Relaxed structures from a DFT study of the aqueous equilibrium [CdF3(H2O)3]⁻ ⇌ [CdF3(OH)(H2O)2]²⁻ + H⁺

They can include metastable forms and fragments. Learned potentials proposed many of the starting structures.

A dissolved species (1 Cd, 3 F, 4 H and 2 O atoms, charge -1, singlet), relaxed in B3LYP-D4 in a continuum of water:
10
pbc="F F F"
Cd 0.024 0.412 0.129
F -0.663 1.03 2.042
F -0.405 -1.636 -0.51
F 0.653 1.764 -1.385
O -2.361 0.08 -0.815
O 2.226 -0.08 0.926
H -2.409 0.435 -1.716
H -1.902 -0.789 -0.904
H 2.643 -0.785 0.402
H 2.195 -0.43 1.831

A dissolved species (1 Cd, 3 F, 2 H and 1 O atoms, charge -1, singlet), relaxed in B3LYP-D4 in a continuum of water:
7
pbc="F F F"
Cd 0.255 0.786 -0.451
F 0.611 2.099 1.178
F 1.985 -0.062 -1.345
F -1.3 1.298 -1.799
O -0.695 -1.038 0.699
H -0.631 -1.863 0.189
H -0.225 -1.22 1.53

A dissolved species (1 Cd and 3 F atoms, charge -1, singlet), relaxed in B3LYP-D4 in a continuum of water:
4
pbc="F F F"
Cd 0.004 0.002 -0.003
F 0.223 0.689 -1.964
F 1.681 -0.457 1.158
F -1.909 -0.235 0.81

A dissolved species (1 Cd, 3 F, 4 H and 2 O atoms, charge -1, singlet), relaxed in B3LYP-D4 in a continuum of water:
10
pbc="F F F"
Cd -0.415 0.579 -0.226
F 0.79 1.593 -1.637
F -2.359 1.157 0.367
F 0.412 -1.269 0.753
O -0.964 -1.453 -1.504
O 0.787 1.111 1.855
H -0.439 -1.523 -2.317
H -0.413 -1.864 -0.802
H 1.646 1.527 1.68
H 0.956 0.143 1.83

A dissolved species (1 Cd, 3 F, 8 H and 4 O atoms, charge -1, singlet), relaxed in B3LYP-D4 in a continuum of water:
16
pbc="F F F"
Cd -0.487 -0.107 0.483
F 1.213 -1.471 1.234
F -2.051 0.192 -1.256
F -1.843 -0.003 2.126
O 1.343 1.018 1.929
O 1.238 -0.496 -1.194
O -0.718 2.204 -0.369
O -1.56 -2.206 -0.456
H 1.645 -1.013 -0.461
H 1.611 0.068 1.847
H -1.938 -1.475 -1.009
H 0.041 2.449 -0.921
H 1.81 0.28 -1.31
H -0.927 -2.662 -1.031
H 1.958 1.504 1.359
H -1.336 1.718 -0.97

A dissolved species (1 Cd, 3 F, 4 H and 2 O atoms, charge -1, singlet), relaxed in B3LYP-D4 in a continuum of water:
10
pbc="F F F"
Cd 0.571 -0.025 -0.432
F 2.435 0.978 -0.376
F -0.872 0.429 1.216
F 0.072 -1.395 -1.969
O -0.889 1.847 -1.054
O 0.88 -1.556 1.461
H 0.553 -2.449 1.264
H -1.54 1.593 -1.727
H 0.103 -1.066 1.809
H -1.313 1.646 -0.192

A dissolved species (1 Cd, 3 F, 4 H and 2 O atoms, charge -1, singlet), relaxed in B3LYP-D4 in a continuum of water:
10
pbc="F F F"
Cd 0.634 -0.726 0.083
F 1.947 -0.211 -1.635
F -0.058 -2.67 -0.449
F 1.886 -0.228 1.735
O -0.22 1.153 -1.296
O -1.314 -0.377 1.427
H 0.647 0.945 -1.725
H -2.122 -0.401 0.889
H -1.307 0.509 1.824
H -0.094 2.006 -0.853

A dissolved species with 12 outer waters (1 Cd, 3 F, 32 H and 16 O atoms, charge -1, singlet), relaxed in B3LYP-D4 in a continuum of water:
52
pbc="F F F"
Cd 0.356 0.524 0.204
F 1.293 -1.129 1.511
F -1.748 0.71 -0.594
F -0.696 1.242 2.086
O 2.321 1.791 1.331
O 2.009 0.24 -1.5
O 0.405 2.742 -0.826
O -0.136 -1.687 -0.992
H 2.496 -0.58 -1.279
H 2.793 1.156 1.918
H -0.297 -1.427 -1.933
H 1.335 2.931 -1.056
H 2.648 0.983 -1.444
H 0.735 -2.129 -0.991
H 1.871 2.423 1.941
H -0.052 2.573 -1.683
O 3.272 -0.23 2.948
H 4.087 -0.669 2.662
H 2.541 -0.691 2.459
O -1.231 1.824 -2.873
H -0.856 1.056 -3.345
H -1.559 1.406 -2.031
O -0.647 -0.891 -3.575
H -1.612 -1.093 -3.696
H -0.186 -1.374 -4.276
O 2.585 -2.269 -0.455
H 3.206 -2.985 -0.257
H 2.225 -1.951 0.411
O 3.265 2.637 -1.006
H 4.13 3.066 -1.081
H 3.124 2.432 -0.047
O -2.213 -3.28 -0.193
H -1.41 -2.776 -0.478
H -2.297 -4.001 -0.833
O -2.721 2.922 1.579
H -2.639 3.579 2.286
H -1.98 2.291 1.741
O -3.663 -1.007 -0.975
H -3.283 -1.855 -0.657
H -2.943 -0.343 -0.794
O 0.684 3.272 2.964
H 0.086 2.509 2.747
H 0.882 3.183 3.908
O -3.334 -1.26 -3.654
H -3.637 -2.146 -3.905
H -3.516 -1.19 -2.676
O -2.301 -0.819 2.737
H -1.68 -1.578 2.742
H -1.729 -0.05 2.512
O -0.33 -2.844 2.652
H 0.026 -3.015 3.536
H 0.319 -2.222 2.231

A dissolved species with 12 outer waters (1 Cd, 3 F, 28 H and 14 O atoms, charge -1, singlet), relaxed in B3LYP-D4 in a continuum of water:
46
pbc="F F F"
Cd -0.429 0.336 -0.096
F -1.041 0.512 2.039
F -0.536 -1.928 -0.152
F 0.014 0.401 -2.379
O -2.72 0.485 -0.611
O 1.886 0.247 0.198
H -2.798 0.323 -1.579
H -2.946 1.436 -0.465
H 2.233 -0.18 -0.623
H 2.14 -0.337 0.954
O 0.673 2.926 -2.627
H 0.479 1.953 -2.647
H 1.633 2.996 -2.736
O 1.549 3.275 1.926
H 1.484 2.462 2.495
H 2.453 3.265 1.576
O -2.914 3.144 0.032
H -3.175 3.768 -0.661
H -1.926 3.149 0.026
O 2.38 -1.271 2.415
H 3.233 -1.708 2.556
H 1.703 -1.993 2.348
O -2.351 -0.231 -3.243
H -1.409 0.034 -3.063
H -2.62 0.229 -4.052
O -2.42 -2.745 -1.901
H -2.496 -1.958 -2.476
H -1.752 -2.474 -1.231
O 0.308 -2.992 2.078
H 0.445 -3.943 1.954
H -0.037 -2.649 1.21
O 2.379 -0.826 -2.292
H 2.126 -1.751 -2.07
H 1.513 -0.386 -2.467
O 1.098 1.052 3.422
H 1.671 0.291 3.194
H 0.25 0.85 2.942
O -0.213 2.712 -0.059
H 0.186 2.954 -0.931
H 0.446 2.962 0.643
O 1.362 -3.271 -1.441
H 1.912 -3.676 -0.754
H 0.647 -2.798 -0.946
O -1.763 -1.608 3.448
H -1.551 -0.791 2.933
H -1.103 -2.247 3.112

A dissolved species (1 Cd, 3 F, 1 H and 1 O atoms, charge -2, singlet), relaxed in B3LYP-D4 in a continuum of water:
6
pbc="F F F"
Cd 0.327 0.094 -0.008
F 1.434 1.744 0.868
F 1.53 -1.649 0.479
F 0.629 0.305 -2.148
O -1.719 0.065 0.685
H -2.202 -0.56 0.125

A dissolved species (1 Cd, 3 F, 1 H and 1 O atoms, charge -2, singlet), relaxed in B3LYP-D4 in a continuum of water:
6
pbc="F F F"
Cd 0.187 0.206 -0.184
F 1.129 2.026 0.54
F 1.628 -0.491 -1.654
F -1.485 0.923 -1.366
O -0.255 -1.237 1.359
H -1.203 -1.428 1.306

A dissolved species (1 Cd, 3 F, 1 H and 1 O atoms, charge -2, singlet), relaxed in B3LYP-D4 in a continuum of water:
6
pbc="F F F"
Cd 0.273 0.121 0.166
F 0.433 2.289 0.149
F -0.465 -0.314 2.162
F 2.34 -0.544 0.203
O -0.831 -0.728 -1.484
H -1.75 -0.824 -1.196

A dissolved species with 12 outer waters (1 Cd, 3 F, 25 H and 13 O atoms, charge -2, singlet), relaxed in B3LYP-D4 in a continuum of water:
42
pbc="F F F"
Cd -0.434 0.099 -0.364
F 1.696 0.779 0.148
F -0.079 -1.977 0.496
F 0.274 -0.367 -2.433
O -1.463 0.94 1.434
H -1.492 0.226 2.091
O 1.071 3.374 0.161
H 1.435 2.456 0.119
H 0.641 3.391 1.046
O -0.166 2.846 2.584
H -0.757 3.354 3.158
H -0.737 2.113 2.151
O 2.009 -2.304 -2.625
H 1.527 -3.011 -2.142
H 1.356 -1.555 -2.621
O 1.687 0.712 2.828
H 1.127 1.501 2.978
H 1.759 0.683 1.843
O -0.987 2.309 -1.346
H -0.342 2.86 -0.839
H -1.86 2.464 -0.936
O -3.438 1.837 0.041
H -4.179 2.218 0.532
H -2.77 1.495 0.726
O 3.53 -0.937 -0.72
H 2.872 -0.253 -0.44
H 3.066 -1.443 -1.428
O -0.259 -1.343 3.123
H 0.428 -0.639 3.112
H -0.26 -1.661 2.193
O -2.663 -0.565 -1.162
H -2.59 -0.491 -2.142
H -3.18 0.216 -0.871
O 2.472 -2.589 1.297
H 1.541 -2.384 1.059
H 2.982 -2.062 0.644
O -1.912 -0.432 -3.818
H -2.051 0.438 -4.221
H -1.017 -0.378 -3.382
O 0.3 -3.989 -1.146
H 0.12 -3.258 -0.499
H 0.746 -4.675 -0.628

A dissolved species with 12 outer waters (1 Cd, 3 F, 29 H and 15 O atoms, charge -2, singlet), relaxed in B3LYP-D4 in a continuum of water:
48
pbc="F F F"
Cd 0.09 0.046 0.854
F 1.189 1.772 1.959
F 0.419 -1.341 2.672
F 0.084 1.29 -1.023
O -1.911 0.693 1.574
H -1.996 0.527 2.523
O 2.25 -0.68 0.087
H 2.846 0.081 0.301
H 2.513 -1.407 0.706
O -0.863 -1.856 -0.318
H -0.984 -2.527 0.395
H -0.386 -2.311 -1.057
O 0.958 0.815 -3.442
H 0.676 1.031 -2.514
H 0.112 0.582 -3.883
O 0.159 1.864 4.392
H 0.55 1.831 3.483
H -0.338 2.695 4.41
O -3.352 -0.54 -0.251
H -2.918 -0.075 0.529
H -2.65 -1.177 -0.492
O 2.626 -2.533 2.046
H 1.767 -2.145 2.374
H 2.413 -3.44 1.779
O -1.17 -3.28 2.008
H -0.697 -4.118 2.118
H -0.555 -2.581 2.365
O -2.56 3.039 0.601
H -2.615 2.794 -0.341
H -2.338 2.159 1.045
O 2.431 -1.335 -2.6
H 2.446 -1.116 -1.639
H 1.936 -0.577 -3.001
O -0.025 4.065 1.214
H -0.925 3.762 0.955
H 0.439 3.236 1.474
O -1.674 0.258 -4.315
H -2.016 0.701 -3.496
H -1.988 0.809 -5.048
O 0.372 -3.074 -2.42
H 1.178 -2.502 -2.538
H 0.714 -3.95 -2.189
O -2.362 1.446 -1.941
H -2.82 0.752 -1.409
H -1.431 1.422 -1.59
O 3.516 1.616 0.822
H 2.678 1.769 1.339
H 4.213 1.509 1.487
